Relaxed crystal structures

Mg3Hg2Se5 (Imm2), relaxed in r2SCAN+rVV10:
{"group": "Imm2", "cell": {"a": 4.273, "b": 21.299, "c": 5.963}, "sites": [["Mg", "2a", 0, 0, 0], ["Mg", "4d", 0, 0.2006, -0.0003], ["Hg", "4d", 0, 0.3981, 0.0034], ["Se", "4d", 0, 0.1002, 0.2362], ["Se", "4d", 0, 0.2959, 0.262], ["Se", "2b", 0, 0.5, 0.2628]]}
